Relaxed structures: KTlTe5

One point defect at a time was put into KTlTe5: K vacancy; Te interstitial. The perfect cell has 28 atoms. Its lattice was held, and the atoms relaxed.

KTlTe5 (Cm), relaxed in PBEsol:
{"group": "Cm", "cell": {"a": 11.002, "b": 8.7, "c": 5.673, "beta": 116.9}, "sites": [["K", "2a", 0.0093, 0, 0.0077], ["Te", "2a", 0.3214, 0, 0.6673], ["Te", "4b", 0.224, 0.257, 0.8884], ["Te", "4b", 0.4261, 0.2474, 0.4315], ["Tl", "2a", 0.1277, 0.5, 0.2961]]}

A neutral K vacancy in KTlTe5 (Cm), 28-atom cell, relaxed in PBEsol:
27
Lattice="2.4716 8.7001 -5.1059 -2.4716 8.7001 5.1059 11.0002 0 -0.2057" pbc="T T T"
Te 9.144 8.7 -3.553
Te 7.437 6.568 -2.286
Te 7.437 10.832 -2.286
Te 1.865 6.466 -2.214
Te 1.865 10.934 -2.214
Tl 10.355 4.332 -1.677
Tl 10.355 13.068 -1.677
Tl 4.869 8.7 -1.556
K 5.401 4.392 -0.135
K 5.401 13.008 -0.135
Te 8.241 2.242 0.337
Te 8.241 15.158 0.337
Te 8.318 6.482 0.425
Te 8.318 10.918 0.425
Te 2.745 2.149 0.517
Te 2.661 6.69 0.497
Te 2.661 10.71 0.497
Te 2.745 15.251 0.517
Te 6.679 8.7 1.527
Te 1.112 4.375 1.688
Te 1.112 13.026 1.688
Te 4.865 6.553 2.719
Te 4.865 10.847 2.719
Te -0.535 6.602 2.882
Te -0.535 10.799 2.882
Tl 2.327 8.7 3.597
K 8.439 8.7 4.899

A neutral Te interstitial in KTlTe5 (Cm), 28-atom cell, relaxed in PBEsol:
29
Lattice="2.4716 8.7001 -5.1059 -2.4716 8.7001 5.1059 11.0002 0 -0.2057" pbc="T T T"
Te 9.332 8.372 -3.646
Te 1.821 6.355 -2.302
Te 7.498 6.351 -2.284
Te 7.239 10.092 -2.33
Te 7.63 12.97 -2.32
Te 2.04 10.644 -2.14
Tl 10.36 4.236 -1.567
Tl 4.59 8.366 -1.516
Tl 10.731 12.858 -1.537
K 5.445 4.212 -0.47
K 10.945 8.545 -0.272
K 10.964 17.264 -0.282
K 5.392 12.893 0.093
Te 8.473 10.912 0.385
Te 8.506 14.827 0.385
Te 8.341 2.051 0.48
Te 8.298 6.353 0.471
Te 2.82 1.977 0.625
Te 2.781 6.493 0.618
Te 2.808 10.62 0.639
Te 2.814 15.191 0.618
Te 6.835 8.719 1.475
Te 1.142 12.922 1.713
Te 1.266 4.215 1.772
Te 4.632 7.095 2.771
Te -0.672 10.818 2.846
Te 5.034 10.775 2.851
Te -0.504 6.431 2.952
Tl 1.995 8.763 3.602
